Relaxed surfaces of NaPrTe2 (Fd-3m)

Miller indices refer to the conventional cell with roughly a = 12.9 Å. A slab's termination, or an adsorbate's site, needn't be the most stable one. Unless it was free, the lattice is the bulk crystal's, which may come from another functional.

A (100) slab (8 Na, 8 Pr and 16 Te atoms), relaxed in r2SCAN+rVV10:
32
Lattice="9.0998 0 0 0 9.0998 0 0 0 25.2526" pbc="T T F"
Te 0.083 0 7.64
Te 4.467 0 7.64
Na 6.825 2.192 7.844
Te 0.085 4.55 7.797
Te 4.465 4.55 7.797
Na 6.825 6.907 7.844
Pr 2.275 2.202 8.016
Pr 2.275 6.897 8.016
Na 4.568 0 10.862
Na 9.082 0 10.862
Pr 4.582 4.55 10.988
Pr 9.067 4.55 10.988
Te 2.275 2.307 11.093
Te 6.825 2.296 11.056
Te 2.275 6.793 11.093
Te 6.825 6.804 11.056
Te 4.582 0 14.16
Te 9.068 0 14.16
Te 4.571 4.55 14.196
Te 9.079 4.55 14.196
Pr 6.825 2.307 14.264
Pr 6.825 6.792 14.264
Na 2.275 2.293 14.391
Na 2.275 6.807 14.391
Pr 0.072 0 17.236
Pr 4.477 0 17.236
Na 0.083 4.55 17.409
Na 4.467 4.55 17.409
Te 6.825 2.19 17.456
Te 6.825 6.91 17.456
Te 2.275 2.192 17.613
Te 2.275 6.907 17.613

A (100) slab (12 Na, 12 Pr and 24 Te atoms), relaxed in r2SCAN+rVV10 with the first 16 atoms held:
48
Lattice="9.0998 0 0 0 9.0998 0 0 0 31.6871" pbc="T T F"
Na 2.275 2.275 14.235
Pr 6.825 2.275 14.235
Te 4.579 4.55 14.215
Te 9.071 4.55 14.215
Na 2.275 6.825 14.235
Pr 6.825 6.825 14.235
Te 4.579 0 14.255
Te 9.071 0 14.255
Te 6.825 2.246 17.432
Te 6.825 6.854 17.432
Pr 0 0 17.452
Pr 4.55 0 17.452
Te 2.275 2.246 17.473
Na 0 4.55 17.452
Na 4.55 4.55 17.452
Te 2.275 6.854 17.473
Te 0.079 0 7.653
Te 4.471 0 7.653
Na 6.825 2.199 7.829
Te 0.084 4.55 7.8
Te 4.466 4.55 7.8
Na 6.825 6.9 7.829
Pr 2.275 2.203 8
Pr 2.275 6.896 8
Na 4.57 0 10.904
Na 9.079 0 10.904
Te 6.825 2.299 11.04
Pr 4.582 4.55 11.001
Pr 9.068 4.55 11.001
Te 6.825 6.801 11.04
Te 2.275 2.304 11.071
Te 2.275 6.796 11.071
Te 0.024 0 20.647
Te 4.526 0 20.647
Te 0.029 4.55 20.616
Te 4.521 4.55 20.616
Pr 2.275 2.243 20.686
Pr 2.275 6.857 20.686
Na 6.825 2.254 20.783
Na 6.825 6.845 20.783
Pr 4.621 4.55 23.687
Pr 9.028 4.55 23.687
Na 4.625 0 23.859
Na 9.024 0 23.859
Te 2.275 2.359 23.887
Te 2.275 6.741 23.887
Te 6.825 2.354 24.034
Te 6.825 6.746 24.034
